Relaxed crystal structures

Mn2TeO6 (P312), relaxed in r2SCAN+U:
{"group": "P312", "cell": {"a": 5.016, "c": 4.644}, "sites": [["Mn", "1a", 0, 0, 0], ["Mn", "1d", "1/3", "2/3", 0.5], ["Te", "1f", "2/3", "1/3", 0.5], ["O", "6l", 0.3584, -0.0028, 0.2746]]}

MnBO3 (R-3), relaxed in r2SCAN+U:
{"group": "R-3", "cell": {"a": 4.635, "c": 14.778}, "sites": [["Mn", "3a", 0, 0, 0], ["Mn", "3b", 0, 0, 0.5], ["B", "6c", 0, 0, 0.2407], ["O", "18f", 0.2842, -0.0238, 0.2434]]}

CaMn3O6 (R3), relaxed in r2SCAN+U:
{"group": "R3", "cell": {"a": 5.101, "c": 14.439}, "sites": [["Mn", "3a", 0, 0, 0.365], ["Ca", "3a", 0, 0, 0.6339], ["Mn", "3a", 0, 0, 0.1624], ["Mn", "3a", 0, 0, 0.8412], ["O", "9b", 0.3182, 0.0661, 0.2446], ["O", "9b", -0.3219, -0.0209, 0.763]]}

Mn2TeO6 (R3), relaxed in r2SCAN+U:
{"group": "R3", "cell": {"a": 5.047, "c": 14.763}, "sites": [["Mn", "3a", 0, 0, 0.365], ["Mn", "3a", 0, 0, 0.1736], ["Te", "3a", 0, 0, 0.8491], ["O", "9b", 0.3186, 0.0421, 0.2512], ["O", "9b", -0.3288, -0.026, 0.7732]]}

Mn2TeO6 (P-31m), relaxed in r2SCAN+U:
{"group": "P-31m", "cell": {"a": 4.989, "c": 4.351}, "sites": [["Mn", "2c", "1/3", "2/3", 0], ["Te", "1b", 0, 0, 0.5], ["O", "6k", 0.3259, 0, 0.2498]]}

ZnMn3O6 (R3), relaxed in r2SCAN+U:
{"group": "R3", "cell": {"a": 4.987, "c": 13.975}, "sites": [["Mn", "3a", 0, 0, 0.363], ["Zn", "3a", 0, 0, 0.6316], ["Mn", "3a", 0, 0, 0.1592], ["Mn", "3a", 0, 0, 0.8402], ["O", "9b", 0.3181, 0.0255, 0.2438], ["O", "9b", -0.3197, -0.0338, 0.7578]]}

Mn2WO6 (P312), relaxed in r2SCAN+U:
{"group": "P312", "cell": {"a": 4.979, "c": 4.619}, "sites": [["Mn", "1a", 0, 0, 0], ["Mn", "1d", "1/3", "2/3", 0.5], ["W", "1f", "2/3", "1/3", 0.5], ["O", "6l", 0.3587, -0.003, 0.2744]]}

Mn2MoO6 (P312), relaxed in r2SCAN+U:
{"group": "P312", "cell": {"a": 4.961, "c": 4.587}, "sites": [["Mn", "1a", 0, 0, 0], ["Mn", "1d", "1/3", "2/3", 0.5], ["Mo", "1f", "2/3", "1/3", 0.5], ["O", "6l", 0.3574, -0.0032, 0.273]]}
